Relaxed structures from a DFT study of interstitial Ar in InAl7N8 (Cm)

They can include metastable forms and reference structures, such as a clean host or a free molecule. Learned potentials proposed many of the starting structures, and made any amorphous part.

A periodic cell (Al28ArIn4N32, charge +2), relaxed in r2SCAN:
65
Lattice="-5.0701 6.3149 5.4776 5.0701 6.3149 -5.4776 -5.1002 6.3149 -5.4806" pbc="T T T"
Al 0.003 10.998 -8.119
N -0.738 9.433 -7.436
Al -2.619 9.455 -7.319
Al -2.523 12.602 -7.338
N -0.609 12.605 -7.31
Al -2.623 15.749 -7.332
In -0.009 9.386 -5.478
N 2.119 9.407 -5.476
Al -5.085 9.523 -5.485
N -3.191 9.519 -5.498
N -2.979 12.608 -5.511
Al -0.037 12.603 -5.458
Al -5.081 15.684 -5.493
N -3.186 15.693 -5.507
Ar 0.98 6.15 -5.033
Al -2.542 11.048 -4.569
Al -2.542 14.167 -4.57
Al -2.765 8.015 -4.452
Al 2.8 8.017 -4.469
N -5.773 10.93 -4.486
N -0.668 11.119 -4.505
N -5.771 14.284 -4.487
N -0.909 7.823 -4.441
N -5.522 8.042 -4.443
N -5.499 17.172 -4.447
N 1.918 4.721 -2.786
N 1.91 7.844 -2.798
Al -0.062 7.858 -2.762
Al 0.001 10.981 -2.786
Al -0.063 4.711 -2.742
Al -5.136 11.029 -2.737
N -3.19 11.038 -2.729
Al -5.134 14.184 -2.738
N -3.189 14.18 -2.736
N -3.197 4.678 -2.635
Al -5.072 7.895 -2.646
N -3.2 7.906 -2.633
N -0.582 12.605 -2.057
N -0.697 6.288 -1.988
N -5.811 9.462 -1.961
Al -7.736 12.603 -2.024
Al -2.448 12.612 -2.014
N -5.83 12.607 -1.863
Al -2.499 3.107 -1.823
N -0.585 3.125 -1.826
Al -2.586 6.291 -1.82
N -0.584 9.447 -1.831
Al -2.499 9.476 -1.822
N -2.24 12.632 -0.071
N -3.159 6.292 0.014
In 0.014 6.292 -0.024
In -5.085 9.498 -0.007
N -2.951 9.496 0.006
N -8.056 12.607 -0.031
Al -6.211 12.618 -0.018
In 0.01 12.614 -0.04
Al -2.543 4.712 0.906
Al -2.54 7.87 0.907
N -5.737 7.773 0.975
Al -7.86 10.894 1.015
Al -2.241 10.865 1.025
N -5.993 11.059 1.048
N -3.192 4.679 2.702
Al -5.064 7.911 2.693
N -3.188 7.901 2.704

A periodic cell (Al28ArIn4N32, charge -2), relaxed in r2SCAN:
65
Lattice="-5.0701 6.3149 5.4776 5.0701 6.3149 -5.4776 -5.1002 6.3149 -5.4806" pbc="T T T"
Al 0.008 11.039 -8.045
Al -2.636 9.492 -7.351
N -0.762 9.458 -7.421
Al -2.54 12.63 -7.335
N -0.62 12.656 -7.273
Al -2.666 15.764 -7.284
In 0.032 9.328 -5.49
Al -5.06 9.539 -5.453
N -3.151 9.519 -5.498
N -3.068 12.573 -5.547
N -3.342 15.661 -5.509
N 2.868 6.453 -5.446
N 2.141 9.449 -5.432
Al -0.055 12.641 -5.423
Al -2.516 11.078 -4.575
N -0.637 11.078 -4.565
N -0.791 7.702 -4.496
Al -2.683 7.98 -4.483
Al 2.785 7.975 -4.471
N -5.763 10.953 -4.488
Al -2.739 14.142 -4.533
N -5.493 8.156 -4.352
N -5.775 14.243 -4.435
N -5.305 17.287 -4.369
Al -0.09 4.682 -2.826
N 1.927 4.768 -2.823
Al 0.015 7.807 -2.82
N 1.935 7.854 -2.772
Al 0.039 11.002 -2.836
N -3.149 11.075 -2.765
Al -5.167 11.04 -2.733
Al -5.184 14.18 -2.705
N -3.148 7.935 -2.647
Al -5.048 7.98 -2.586
N -3.251 14.196 -2.641
N -3.215 4.692 -2.522
N -0.481 12.582 -2.066
N -0.702 6.274 -2.018
N -0.482 9.416 -2.015
Al -7.782 12.647 -1.992
N -5.858 9.512 -1.892
Al -2.378 9.517 -1.879
N -5.915 12.625 -1.898
Al -2.36 12.667 -1.883
Al -2.496 3.119 -1.78
N -0.578 3.118 -1.794
Al -2.582 6.312 -1.802
Ar -4.192 11.618 -0.312
N -2.231 9.653 -0.066
In -0.03 0.114 -0.026
N -3.15 6.329 0.036
In -0.051 6.315 -0.045
Al -0.238 9.428 -0.023
Al -6.177 12.475 0.031
N -8.041 12.647 -0.028
In -5.132 9.227 0.153
Al -2.528 4.744 0.928
Al -2.617 8.051 0.861
Al -8.068 10.878 1.042
Al -2.12 11.133 0.993
N -6.043 7.544 1.12
N -6.191 10.954 1.103
N -3.167 4.703 2.702
Al -5.082 7.897 2.656
N -3.199 7.942 2.712

A periodic cell (Al28ArIn4N32, charge -1, atomic moments summing to 0.6 μB), relaxed in r2SCAN:
65
Lattice="-5.0701 6.3149 5.4776 5.0701 6.3149 -5.4776 -5.1002 6.3149 -5.4806" pbc="T T T"
Al -0.099 11.067 -8.213
N -0.708 9.471 -7.423
N -0.589 12.642 -7.268
Al -2.501 12.663 -7.252
Al -2.603 9.471 -7.247
N 1.863 6.42 -5.474
In 0.03 9.471 -5.462
N 2.132 9.471 -5.462
N -2.874 6.267 -5.421
Al -0.025 6.405 -5.433
Al -5.113 9.471 -5.421
N -3.156 9.472 -5.403
Al -0.025 12.537 -5.433
N -2.872 12.676 -5.421
In -5.061 12.764 -5.409
In -5.061 18.809 -5.41
Ar -4.26 15.786 -4.715
Al -2.53 7.881 -4.513
Al 2.566 7.908 -4.522
N -5.733 7.964 -4.514
N -5.734 10.978 -4.514
Al -2.53 11.062 -4.513
Al -2.237 14.169 -4.491
N -0.663 7.825 -4.409
N -0.663 11.117 -4.409
Al -5.063 7.855 -2.79
Al -5.064 11.088 -2.791
N -3.15 4.719 -2.745
N -3.182 7.855 -2.732
N 1.923 7.906 -2.686
N -3.182 11.087 -2.732
Al -5.17 14.19 -2.736
N -3.149 14.223 -2.745
Al -0.002 4.778 -2.572
Al -0.029 7.908 -2.649
Al -0.029 11.034 -2.649
N 1.86 4.774 -2.534
N -5.602 9.471 -2.149
N -0.728 6.345 -1.891
Al -7.474 9.471 -1.864
Al -2.658 9.471 -1.942
N -0.728 12.596 -1.89
Al -2.505 3.156 -1.815
N -0.597 3.156 -1.784
Al -2.603 6.292 -1.805
N -0.741 9.471 -1.756
Al -7.571 12.594 -1.774
N -5.659 12.615 -1.79
Al -2.603 12.649 -1.806
In -5.134 9.472 -0.079
N -3.208 6.207 0.003
N -7.224 9.472 -0.019
N -3.014 9.472 -0.005
Al -1.172 9.471 0.125
Al -2.505 4.72 0.955
Al -7.308 11.088 0.987
N -5.416 7.697 1.104
Al -2.903 7.746 1.069
N -1.068 7.887 1.141
N -1.064 11.055 1.14
N -5.418 11.246 1.104
Al -2.9 11.197 1.069
N -3.147 4.722 2.792
Al -5.072 7.849 2.906
N -3.21 7.853 2.945

A periodic cell (Al28ArIn4N32, charge +1, atomic moments summing to 0.8 μB), relaxed in r2SCAN:
65
Lattice="-5.0701 6.3149 5.4776 5.0701 6.3149 -5.4776 -5.1002 6.3149 -5.4806" pbc="T T T"
Al -0.091 11.056 -8.187
N -0.711 9.471 -7.419
N -0.6 12.641 -7.256
Al -2.604 9.471 -7.246
Al -2.514 12.659 -7.25
N 1.885 6.403 -5.461
In 0.007 9.472 -5.456
N 2.112 9.471 -5.458
N -2.957 6.259 -5.42
Al -0.003 6.394 -5.434
Al -5.118 9.471 -5.412
N -3.169 9.471 -5.409
Al -0.003 12.548 -5.434
In -5.095 12.706 -5.427
N -2.958 12.684 -5.42
In -5.095 18.866 -5.426
Ar -4.176 15.785 -4.858
Al -2.552 7.884 -4.517
Al 2.554 7.912 -4.516
N -5.742 7.98 -4.47
N -5.742 10.962 -4.47
Al -2.552 11.059 -4.518
Al -2.26 14.112 -4.451
N -0.683 7.804 -4.43
N -0.683 11.138 -4.43
N -6.061 14.209 -4.365
N -6.06 17.362 -4.365
N -3.167 4.719 -2.747
Al -5.072 7.858 -2.748
N -3.193 7.86 -2.724
Al -0.043 7.9 -2.676
N 1.905 7.906 -2.68
Al -0.043 11.042 -2.677
Al -5.072 11.084 -2.748
N -3.193 11.084 -2.724
Al -5.161 14.201 -2.71
N -3.167 14.223 -2.747
Al 0.009 4.767 -2.59
N 1.876 4.771 -2.564
N -5.63 9.471 -2.046
Al -2.643 9.472 -1.951
N -0.721 6.336 -1.903
Al -7.504 9.471 -1.92
N -0.72 12.606 -1.902
Al -2.512 3.156 -1.81
N -0.599 3.156 -1.781
Al -2.602 6.297 -1.803
N -0.735 9.471 -1.786
Al -7.584 12.598 -1.772
N -5.67 12.617 -1.778
Al -2.602 12.645 -1.802
N -3.185 6.224 0.016
N -7.248 9.471 -0.025
In -5.07 9.471 -0.015
N -2.968 9.471 0.023
Al -1.126 9.471 0.085
Al -2.516 4.716 0.962
Al -7.33 11.145 1.026
N -5.469 7.713 1.088
Al -2.802 7.74 1.073
N -5.469 11.23 1.088
Al -2.801 11.202 1.072
N -3.165 4.722 2.798
Al -5.061 7.861 2.888
N -3.194 7.856 2.915

A periodic cell (Al28ArIn4N32, charge +2), relaxed in r2SCAN:
65
Lattice="-5.0701 6.3149 5.4776 5.0701 6.3149 -5.4776 -5.1002 6.3149 -5.4806" pbc="T T T"
Al -0.183 10.929 -8.275
N -0.815 9.428 -7.442
Al 2.469 9.497 -7.299
N -0.54 12.654 -7.304
Al -2.491 12.767 -7.26
Al -2.656 9.425 -7.233
N -3.001 6.333 -5.453
In -0.045 9.432 -5.497
N 2.054 9.517 -5.482
Al -0.09 6.304 -5.432
N 1.861 6.344 -5.449
N -3.207 9.497 -5.426
N -2.716 12.67 -5.376
N -3.214 15.8 -5.444
In -4.793 12.547 -5.34
Al -0.278 12.632 -5.261
Al 2.55 7.943 -4.602
N -5.782 8.015 -4.56
Al -2.608 7.892 -4.476
N -5.809 10.974 -4.492
Al -2.52 11.008 -4.457
N -5.776 14.221 -4.526
Al -2.538 14.302 -4.452
N -5.818 17.222 -4.529
N -0.697 7.747 -4.398
N -0.687 11.061 -4.402
Al -0.029 4.432 -2.876
Al 0.276 7.929 -2.843
N 2.113 8.032 -2.761
Al -5.27 8.067 -2.817
N -3.359 4.716 -2.72
N 1.952 4.792 -2.714
N -3.386 7.97 -2.73
N -3.224 11.039 -2.699
Al -0.031 11.027 -2.685
Al -5.137 11.078 -2.719
Al -5.157 14.201 -2.736
N -3.249 14.244 -2.697
N 0.808 5.819 -2.148
N -0.767 12.587 -1.952
N -5.841 9.566 -1.945
N -0.657 3.113 -1.801
Al -3.662 6.348 -1.77
Ar -1.418 6.468 -1.795
Al -2.539 9.449 -1.839
N -0.568 9.357 -1.843
Al -7.687 9.592 -1.801
N -5.705 12.645 -1.802
Al -2.654 12.641 -1.828
Al -7.616 12.655 -1.808
In -5.071 9.457 -0.051
Al -0.057 3.183 0.022
Al -0.059 9.417 0.011
N -2.975 9.466 0.005
In 0.002 12.615 -0.012
N -3.402 6.335 0.099
Al -2.558 11.086 0.856
Al -2.624 4.787 0.952
Al -2.598 7.863 0.954
Al -7.704 11.064 0.967
N -5.815 11.131 1.001
N -5.764 7.884 1.091
N -3.205 4.808 2.783
Al -5.117 7.829 2.802
N -3.212 7.898 2.786

A periodic cell (Al28ArIn4N32), relaxed in r2SCAN:
65
Lattice="-5.0701 6.3149 5.4776 5.0701 6.3149 -5.4776 -5.1002 6.3149 -5.4806" pbc="T T T"
Al 0.249 11.09 -8.246
N 0.572 9.479 -7.413
Al 2.425 9.478 -7.368
Al -2.579 12.577 -7.36
Ar -1.681 9.478 -7.319
N -0.607 12.559 -7.334
Al -2.647 15.795 -7.33
N 1.895 6.325 -5.473
Al -0.057 6.383 -5.499
N -2.999 12.582 -5.538
Al -0.057 12.577 -5.501
In -5.095 12.68 -5.481
N -3.199 15.793 -5.477
In -5.094 18.907 -5.481
N -3.496 9.479 -5.383
In 0.245 9.478 -5.383
N 2.401 9.479 -5.382
Al -5.159 15.792 -5.413
Al -2.522 14.166 -4.657
Al -2.644 7.951 -4.551
Al -2.643 11.007 -4.551
N -0.716 7.849 -4.495
Al 2.553 7.836 -4.491
N -0.715 11.11 -4.497
N -5.782 7.894 -4.407
N -5.781 11.063 -4.407
N -5.775 14.343 -4.383
N -5.775 17.242 -4.385
N -2.926 4.912 -2.86
N -2.926 14.045 -2.858
N 1.628 4.815 -2.777
Al -0.275 4.901 -2.834
Al -4.821 14.182 -2.767
Al -5.122 7.893 -2.698
Al -0.038 7.92 -2.733
N 1.87 7.878 -2.72
N -3.219 7.954 -2.711
N -3.219 11.003 -2.711
Al -0.038 11.037 -2.734
Al -5.122 11.065 -2.697
N -5.833 9.479 -1.981
N -0.592 3.164 -1.87
N -0.742 6.427 -1.927
N -0.741 12.53 -1.927
Al -7.648 12.696 -1.882
N -5.677 12.714 -1.854
Al 1.32 3.163 -1.803
Al -2.587 6.413 -1.833
Al -2.515 9.478 -1.826
N -0.6 9.479 -1.801
Al -2.586 12.543 -1.833
N -8.068 12.691 -0.061
N -3.176 6.318 0.004
In -5.047 9.48 -0.042
N -2.947 9.478 0.011
Al -0.366 3.164 0.185
Al -7.593 11.106 0.818
N -5.752 7.759 0.859
N -5.753 11.199 0.859
Al -2.516 4.808 0.986
Al -2.587 7.902 0.987
Al -2.589 11.055 0.986
Al -5.345 7.741 2.644
N -3.442 7.827 2.701
N -3.2 4.767 2.757

A periodic cell (Al28ArIn4N32), relaxed in r2SCAN:
65
Lattice="-5.0701 6.3149 5.4776 5.0701 6.3149 -5.4776 -5.1002 6.3149 -5.4806" pbc="T T T"
In -0.056 12.597 -10.9
Al -0.014 11.05 -8.264
N -0.496 9.43 -7.575
Al 2.333 9.459 -7.487
Al -2.36 9.474 -7.357
Al -2.51 12.573 -7.281
N -0.595 12.593 -7.299
Al -2.606 15.758 -7.286
Ar -4.246 8.775 -5.828
N -2.95 6.34 -5.46
N 2.099 9.448 -5.491
In -0.058 9.488 -5.49
In -5.066 12.488 -5.495
N -2.95 12.562 -5.458
Al -5.122 15.735 -5.454
N -2.171 9.515 -5.44
N -3.173 15.768 -5.448
Al -2.55 14.171 -4.56
Al -2.272 7.861 -4.499
N -5.93 10.911 -4.457
Al -2.306 11.075 -4.498
N -5.735 14.229 -4.535
N -5.782 17.196 -4.494
N -0.389 7.667 -4.426
Al 2.24 7.72 -4.437
N -6.086 7.848 -4.375
N -0.414 11.271 -4.39
N -3.223 4.777 -2.792
Al -5.155 7.876 -2.768
N -3.183 7.905 -2.796
Al -5.114 10.983 -2.781
N -3.169 11.004 -2.775
Al -5.075 14.131 -2.805
N -3.203 14.126 -2.778
Al -0.078 4.704 -2.743
N 1.896 4.689 -2.702
Al 0 7.833 -2.637
N 1.862 7.829 -2.588
Al 0.024 11.082 -2.641
N -0.881 3.165 -1.965
N -0.736 6.268 -1.952
N -5.791 9.441 -1.98
Al -2.615 6.314 -1.862
Al -2.51 9.453 -1.865
N -5.663 12.585 -1.851
N -0.708 12.647 -1.918
N -0.593 9.458 -1.825
Al -7.574 12.633 -1.819
Al -2.598 12.585 -1.847
Al -1.12 3.086 0.017
Al -5.063 6.358 0.006
N -3.156 6.353 -0.023
In -5.06 9.448 -0.034
N -2.96 9.432 -0.032
Al -5.079 12.533 -0.018
N -3.183 12.507 -0.025
Al -2.508 7.879 0.921
Al -7.61 11.047 0.914
Al -2.549 10.985 0.935
Al -2.722 4.83 1.013
N -5.751 7.785 0.973
N -5.744 11.118 0.975
Al -5.142 7.89 2.718
N -3.141 7.895 2.741
N -3.163 4.744 2.847

A periodic cell (Al28ArIn4N32, charge -2), relaxed in r2SCAN:
65
Lattice="-5.0701 6.3149 5.4776 5.0701 6.3149 -5.4776 -5.1002 6.3149 -5.4806" pbc="T T T"
Al 0.249 11.05 -8.201
Al 2.477 9.479 -7.402
Al -2.568 12.572 -7.351
N 0.606 9.479 -7.285
N -0.607 12.527 -7.316
Al -2.647 15.794 -7.326
Ar -1.668 9.481 -7.141
N -3.07 12.592 -5.555
N 1.905 6.335 -5.48
Al -0.069 6.425 -5.5
Al -0.069 12.532 -5.5
N -3.197 15.794 -5.473
N -3.578 9.479 -5.381
Al -5.154 15.794 -5.412
In 0.327 9.479 -5.129
Al -2.533 14.146 -4.674
N -0.878 7.765 -4.496
Al -2.726 7.93 -4.547
Al 2.524 7.927 -4.526
Al -2.726 11.027 -4.548
N -0.878 11.192 -4.496
N -5.769 14.365 -4.359
N -5.769 17.223 -4.359
N -5.776 7.85 -4.347
N -5.776 11.107 -4.347
N -2.947 4.915 -2.884
Al -0.235 4.909 -2.885
N -2.947 14.043 -2.884
N 1.67 4.816 -2.787
Al -0.012 7.973 -2.818
Al -0.012 10.984 -2.818
Al -5.142 7.869 -2.656
N 1.92 7.857 -2.687
N -3.248 7.956 -2.684
N -3.248 11.001 -2.684
Al -5.142 11.088 -2.655
Al -4.821 14.223 -2.724
N -0.53 3.164 -2.123
N -0.724 6.441 -1.972
N -5.832 9.478 -1.959
N -0.725 12.516 -1.972
Al -2.575 6.407 -1.853
Al -2.575 12.55 -1.853
Al -7.638 12.701 -1.873
Al 1.316 3.164 -1.832
Al -2.521 9.479 -1.819
N -0.614 9.479 -1.777
N -5.677 12.745 -1.839
N -2.241 3.164 -0.098
N -8.141 12.681 -0.077
N -3.165 6.309 -0.002
In -0.054 6.375 -0.015
In -5.049 9.479 -0.022
N -2.949 9.479 0.021
In -0.055 12.582 -0.014
Al -0.398 3.164 0.244
N -5.757 7.738 0.819
Al -7.603 11.126 0.804
N -5.757 11.219 0.819
Al -2.546 4.716 0.952
Al -2.571 7.895 0.987
Al -2.571 11.064 0.987
Al -5.305 7.733 2.593
N -3.4 7.827 2.69
N -3.15 4.788 2.79

A periodic cell (Al28ArIn4N32, charge -1, atomic moments summing to 0.6 μB), relaxed in r2SCAN:
65
Lattice="-5.0701 6.3149 5.4776 5.0701 6.3149 -5.4776 -5.1002 6.3149 -5.4806" pbc="T T T"
Al 0.247 11.066 -8.213
Al 2.447 9.478 -7.383
Al -2.571 12.571 -7.354
N 0.587 9.479 -7.324
N -0.605 12.549 -7.328
Al -2.651 15.794 -7.337
Ar -1.67 9.476 -7.193
N 1.899 6.325 -5.477
Al -0.067 6.391 -5.503
N -3.033 12.592 -5.546
Al -0.066 12.566 -5.502
N -3.198 15.793 -5.479
N -3.552 9.479 -5.376
Al -5.159 15.794 -5.41
In 0.311 9.479 -5.225
Al -2.526 14.16 -4.664
Al -2.692 7.944 -4.555
Al -2.692 11.014 -4.555
N -0.808 7.791 -4.508
Al 2.552 7.859 -4.504
N -0.808 11.167 -4.508
N -5.771 7.867 -4.393
N -5.772 11.093 -4.393
N -5.772 14.358 -4.364
N -5.773 17.229 -4.363
N -2.936 4.909 -2.868
Al -0.253 4.905 -2.852
N -2.936 14.048 -2.868
N 1.652 4.81 -2.779
Al -0.025 7.958 -2.791
Al -0.026 11 -2.79
Al -5.13 7.884 -2.69
N 1.898 7.86 -2.709
N -3.233 7.955 -2.7
N -3.233 11.002 -2.701
Al -5.13 11.075 -2.691
Al -4.822 14.207 -2.736
N -0.56 3.164 -1.961
N -0.73 6.443 -1.956
N -5.836 9.479 -1.981
N -0.731 12.514 -1.956
Al -7.641 12.701 -1.876
N -5.676 12.724 -1.851
Al 1.324 3.164 -1.804
Al -2.579 6.413 -1.845
Al -2.519 9.479 -1.824
N -0.611 9.479 -1.783
Al -2.579 12.543 -1.845
N -8.105 12.681 -0.068
N -2.441 3.164 0.001
N -3.17 6.318 0.001
In -0.02 6.385 -0.014
In -5.048 9.478 -0.046
N -2.95 9.479 0.014
In -0.022 12.574 -0.013
Al -0.431 3.165 0.177
N -5.753 7.759 0.847
Al -7.597 11.113 0.814
N -5.754 11.198 0.846
Al -2.519 4.783 0.975
Al -2.58 7.904 0.99
Al -2.581 11.055 0.989
Al -5.323 7.737 2.626
N -3.419 7.833 2.699
N -3.173 4.783 2.769

A periodic cell (Al28ArIn4N32, charge +2), relaxed in r2SCAN:
65
Lattice="-5.0701 6.3149 5.4776 5.0701 6.3149 -5.4776 -5.1002 6.3149 -5.4806" pbc="T T T"
Al 0.009 11.002 -8.119
N -0.738 9.438 -7.438
Al -2.619 9.453 -7.312
Al -2.522 12.603 -7.335
N -0.608 12.606 -7.31
Al -2.624 15.751 -7.335
In -0.006 9.391 -5.481
N 2.118 9.42 -5.478
Al -5.09 9.521 -5.48
N -3.193 9.518 -5.491
N -2.98 12.609 -5.51
Al -0.039 12.601 -5.457
Al -5.076 15.688 -5.496
N -3.18 15.697 -5.508
Ar 0.978 5.992 -5.083
Al -2.542 11.05 -4.564
Al -2.543 14.168 -4.568
Al 2.774 8.019 -4.47
N -5.771 10.934 -4.486
N -0.669 11.118 -4.505
N -5.769 14.289 -4.49
N -5.49 17.179 -4.45
N -0.886 7.817 -4.448
N -5.546 8.042 -4.445
Al -2.745 8.019 -4.449
N 1.92 4.719 -2.775
N 1.905 7.841 -2.797
Al -0.055 7.855 -2.767
Al -0.001 10.988 -2.785
Al -0.061 4.709 -2.729
Al -5.075 7.896 -2.653
Al -5.136 11.031 -2.738
N -3.189 11.044 -2.721
Al -5.134 14.189 -2.739
N -3.19 14.185 -2.737
N -3.19 4.682 -2.64
N -3.2 7.911 -2.636
N -0.698 6.289 -1.988
N -5.81 9.464 -1.963
Al -7.739 12.604 -2.024
Al -2.444 12.621 -2.009
N -0.581 12.607 -2.05
N -5.832 12.612 -1.87
Al -2.498 3.111 -1.825
N -0.584 3.125 -1.825
Al -2.586 6.296 -1.82
N -0.581 9.447 -1.833
Al -2.495 9.479 -1.818
N -2.286 12.661 -0.051
N -3.16 6.296 0.014
In 0.014 6.295 -0.025
In -5.089 9.472 -0.008
N -2.949 9.497 0.012
N -8.048 12.614 -0.031
Al -6.206 12.642 -0.027
Al -2.541 4.717 0.906
Al -2.538 7.87 0.91
N -5.741 7.766 0.981
Al -7.868 10.907 1.006
Al -2.226 10.853 1.045
N -5.984 11.062 1.046
N -3.192 4.68 2.701
Al -5.065 7.906 2.697
N -3.189 7.903 2.705
In -5.064 6.308 5.437

A periodic cell (Al28ArIn4N32, charge +2), relaxed in r2SCAN:
65
Lattice="-5.0701 6.3149 5.4776 5.0701 6.3149 -5.4776 -5.1002 6.3149 -5.4806" pbc="T T T"
Al -0.061 10.977 -8.243
N -0.747 9.402 -7.487
Al -2.485 12.579 -7.385
N -0.617 12.588 -7.4
Al -2.651 15.738 -7.403
Al -2.681 9.413 -7.296
In -4.771 12.554 -5.667
In -0.018 9.427 -5.49
N -2.702 12.513 -5.491
Al -0.265 12.48 -5.533
In -5.109 6.331 -5.446
Al -0.061 6.314 -5.429
N 1.873 6.264 -5.412
N -3.196 9.424 -5.435
Al -5.142 9.492 -5.417
N 2.087 9.455 -5.431
N -3.083 15.735 -5.439
N -4.255 14.748 -4.854
N -0.705 7.761 -4.469
Al -2.575 7.855 -4.513
Al 2.499 7.861 -4.524
N -5.796 8.016 -4.477
Al -2.527 10.928 -4.478
N -5.747 11.055 -4.526
N -5.849 17.239 -4.49
N -0.686 11.058 -4.443
Al -2.487 14.08 -4.436
Al -5.12 7.885 -2.756
Al -5.13 11.06 -2.765
N -3.228 4.666 -2.691
Al -0.054 4.736 -2.708
N 1.855 4.707 -2.692
N 1.842 7.825 -2.709
N -3.224 7.869 -2.713
Al -0.076 7.852 -2.736
N -3.231 10.993 -2.701
Al -0.018 11.053 -2.747
N -2.975 14.161 -2.569
Al -4.823 14.257 -2.563
N -5.856 9.468 -2.053
N -0.773 6.31 -1.925
N -0.663 9.465 -1.876
N -0.741 12.536 -1.908
Al -2.478 3.174 -1.751
N -0.609 3.192 -1.766
Al -2.687 6.286 -1.785
Al -2.599 9.418 -1.815
Al -7.635 12.623 -1.806
N -5.655 12.663 -1.83
Al -2.593 12.514 -1.741
Al -0.119 9.691 -0.159
In -5.268 9.578 -0.103
N -3.382 6.221 -0.009
N -3.125 9.402 0.026
N -8.079 12.581 0.027
Al -2.577 4.751 0.931
N -5.594 7.768 1.023
Al -3.605 7.81 0.966
Al -2.637 10.987 0.972
Al -7.645 11.07 1.033
N -5.788 11.181 1.043
Ar -1.34 7.625 1.201
N -3.18 4.74 2.766
N -3.365 7.838 2.858
Al -5.254 7.859 2.925

A periodic cell (Al28ArIn4N32, charge +1, atomic moments summing to 0.8 μB), relaxed in r2SCAN:
65
Lattice="-5.0701 6.3149 5.4776 5.0701 6.3149 -5.4776 -5.1002 6.3149 -5.4806" pbc="T T T"
Al -0.117 11.023 -8.201
Al -2.747 12.589 -7.474
N -0.781 9.456 -7.418
N -0.884 12.579 -7.388
Al -2.661 9.42 -7.309
Al -2.648 15.766 -7.301
N -3.214 9.378 -5.471
In -0.03 9.526 -5.471
N -3.008 12.59 -5.474
N -3.23 15.84 -5.481
Al -0.072 6.298 -5.432
N 1.879 6.274 -5.433
N 2.09 9.478 -5.442
Al -1.167 12.622 -5.441
Al -2.565 7.843 -4.536
N -0.693 7.793 -4.497
Al 2.501 7.865 -4.543
N -5.798 7.957 -4.479
N -5.794 17.235 -4.48
N -5.57 10.826 -4.405
Al -2.752 10.885 -4.436
N -0.877 11.114 -4.433
Al -2.84 14.325 -4.424
N -5.523 14.352 -4.418
N 1.841 4.647 -2.764
Al -0.024 4.668 -2.767
Al -0.02 7.911 -2.775
N 1.851 7.909 -2.757
Al -0.072 11.052 -2.751
N -3.217 4.719 -2.687
Al -5.184 7.846 -2.734
N -3.197 7.825 -2.7
Al -5.102 10.981 -2.629
N -3.224 10.979 -2.619
Al -5.11 14.206 -2.619
N -3.247 14.213 -2.589
N -0.527 6.29 -2.048
N -0.741 12.6 -1.96
Al -2.382 6.253 -1.929
N -5.827 9.411 -1.92
Al -2.527 3.149 -1.787
N -0.612 3.132 -1.804
Al -2.527 9.407 -1.796
N -0.616 9.45 -1.823
Al -7.631 12.592 -1.837
N -5.714 12.591 -1.808
Al -2.624 12.598 -1.793
Ar -4.184 6.769 -0.194
Al -0.018 3.061 0.019
In -0.011 6.261 -0.004
N -2.973 9.379 0.039
Al -0.023 9.508 0.004
N -8.084 12.607 -0.009
In -0.016 12.598 -0.01
N -2.188 6.21 0.058
In -5.136 9.431 0.053
Al -7.661 11.049 0.943
Al -2.561 11.001 0.934
Al -2.344 4.597 1.036
Al -2.284 7.931 1.041
N -5.791 11.146 1.005
N -6.069 7.862 1.097
N -3.196 4.725 2.726
Al -5.171 7.848 2.732
N -3.2 7.826 2.711

A periodic cell (Al28ArIn4N32), relaxed in r2SCAN:
65
Lattice="-5.0701 6.3149 5.4776 5.0701 6.3149 -5.4776 -5.1002 6.3149 -5.4806" pbc="T T T"
Al -0.124 11.066 -8.187
N -0.735 9.474 -7.412
N -0.623 12.647 -7.253
Al -2.628 9.476 -7.235
Al -2.535 12.67 -7.245
N 1.856 6.419 -5.464
In -0.002 9.474 -5.454
N 2.101 9.476 -5.452
N -2.968 6.255 -5.411
Al -0.028 6.402 -5.425
Al -5.137 9.474 -5.411
N -3.187 9.474 -5.397
Al -0.028 12.546 -5.428
In -5.108 12.733 -5.42
N -2.967 12.695 -5.41
In -5.108 18.842 -5.42
Ar -4.268 15.786 -4.682
Al -2.569 7.879 -4.51
Al 2.542 7.913 -4.511
N -5.754 7.968 -4.493
N -5.753 10.978 -4.491
Al -2.57 11.069 -4.511
Al -2.267 14.177 -4.486
N -0.701 7.819 -4.421
N -0.703 11.13 -4.422
N -6.138 14.182 -4.346
N -6.135 17.393 -4.35
Al -5.086 7.864 -2.765
Al -5.085 11.085 -2.764
N -3.182 4.728 -2.737
N -3.204 7.858 -2.721
Al -0.055 7.909 -2.665
N 1.894 7.913 -2.678
Al -0.054 11.039 -2.667
N -3.203 11.09 -2.722
Al -5.193 14.196 -2.707
N -3.181 14.217 -2.737
Al -0.018 4.776 -2.579
N 1.848 4.776 -2.541
N -5.619 9.474 -2.125
N -0.738 6.35 -1.89
Al -7.496 9.475 -1.851
Al -2.673 9.473 -1.933
N -0.739 12.598 -1.891
Al -2.533 3.158 -1.809
N -0.623 3.158 -1.778
Al -2.619 6.297 -1.8
N -0.751 9.475 -1.764
Al -7.603 12.595 -1.768
N -5.691 12.615 -1.774
Al -2.619 12.649 -1.798
In -5.146 9.477 -0.052
N -3.215 6.213 0.011
N -7.248 9.476 -0.012
N -3.006 9.473 0.023
Al -1.16 9.472 0.117
Al -2.528 4.723 0.969
Al -7.339 11.088 0.993
N -5.455 7.694 1.106
Al -2.883 7.741 1.076
Al -2.88 11.204 1.073
N -5.457 11.256 1.108
N -3.176 4.722 2.801
Al -5.087 7.856 2.898
N -3.222 7.86 2.94
